Relaxed structures: P-6m2 NbN(10-10) on Fm-3m TaN(100)

9 cells of NbN(10-10) on 8 of TaN(100), with [1-210] along [001]; the film is strained by +1.8% and −0.8% in the plane and −0.2% along its normal. The learned potential PET-MAD placed the film on the substrate, for up to three pairs of terminations. DFT then relaxed up to 6 Å on each side of the interface, with the rest of the substrate held and the rest of the film rigid, and the same atoms of each slab alone.

The strained slab of P-6m2 NbN(10-10) alone (45 N and 45 Nb atoms), relaxed in r2SCAN+rVV10:
90
Lattice="6.2063 6.2063 0 -6.2063 6.2063 0 0 0 24" pbc="T T F"
N -0.232 2.016 6.593
N -2.301 4.085 6.593
N 1.836 4.085 6.593
N -4.37 6.154 6.593
N -0.232 6.154 6.593
N 3.905 6.154 6.593
N -2.301 8.223 6.593
N 1.836 8.223 6.593
N -0.232 10.291 6.593
Nb 1.836 2.017 7.186
Nb -0.233 4.086 7.186
Nb 3.905 4.086 7.186
Nb -2.301 6.154 7.186
Nb 1.836 6.154 7.186
Nb 5.974 6.154 7.186
Nb -0.233 8.223 7.186
Nb 3.905 8.223 7.186
Nb 1.836 10.292 7.186
N 0.802 3.05 8.953
N -1.266 5.119 8.953
N 2.871 5.119 8.953
N -3.335 7.188 8.953
N 0.802 7.188 8.953
N 4.94 7.188 8.953
N -1.266 9.257 8.953
N 2.871 9.257 8.953
N 0.802 11.326 8.953
Nb 0.802 0.982 9.793
Nb -1.267 3.05 9.793
Nb 2.871 3.05 9.793
Nb -3.335 5.119 9.793
Nb 0.802 5.119 9.793
Nb 4.94 5.119 9.793
Nb -1.267 7.188 9.793
Nb 2.871 7.188 9.793
Nb 0.802 9.257 9.793
N -0.231 2.017 11.505
N -2.3 4.085 11.505
N 1.837 4.085 11.505
N -4.369 6.154 11.505
N -0.231 6.154 11.505
N 3.906 6.154 11.505
N -2.3 8.223 11.505
N 1.837 8.223 11.505
N -0.231 10.292 11.505
Nb 1.835 2.015 12.354
Nb -0.234 4.084 12.354
Nb 3.904 4.084 12.354
Nb -2.303 6.153 12.354
Nb 1.835 6.153 12.354
Nb 5.972 6.153 12.354
Nb -0.234 8.222 12.354
Nb 3.903 8.222 12.354
Nb 1.835 10.29 12.354
N 0.8 3.05 14.052
N -1.269 5.119 14.052
N 2.869 5.119 14.052
N -3.338 7.188 14.052
N 0.8 7.188 14.052
N 4.937 7.188 14.052
N -1.269 9.257 14.052
N 2.869 9.257 14.052
N 0.8 11.325 14.052
Nb 0.8 0.981 14.912
Nb -1.269 3.049 14.912
Nb 2.869 3.049 14.912
Nb -3.337 5.118 14.912
Nb 0.8 5.118 14.912
Nb 4.938 5.118 14.912
Nb -1.269 7.187 14.912
Nb 2.869 7.187 14.912
Nb 0.8 9.256 14.912
N -0.234 2.016 16.596
N -2.303 4.085 16.596
N 1.835 4.085 16.596
N -4.372 6.154 16.596
N -0.234 6.154 16.596
N 3.904 6.154 16.596
N -2.303 8.222 16.596
N 1.835 8.222 16.596
N -0.234 10.291 16.596
Nb 1.835 2.019 17.427
Nb -0.233 4.088 17.427
Nb 3.904 4.088 17.427
Nb -2.302 6.157 17.427
Nb 1.835 6.157 17.427
Nb 5.973 6.157 17.427
Nb -0.233 8.226 17.427
Nb 3.904 8.226 17.427
Nb 1.835 10.294 17.427
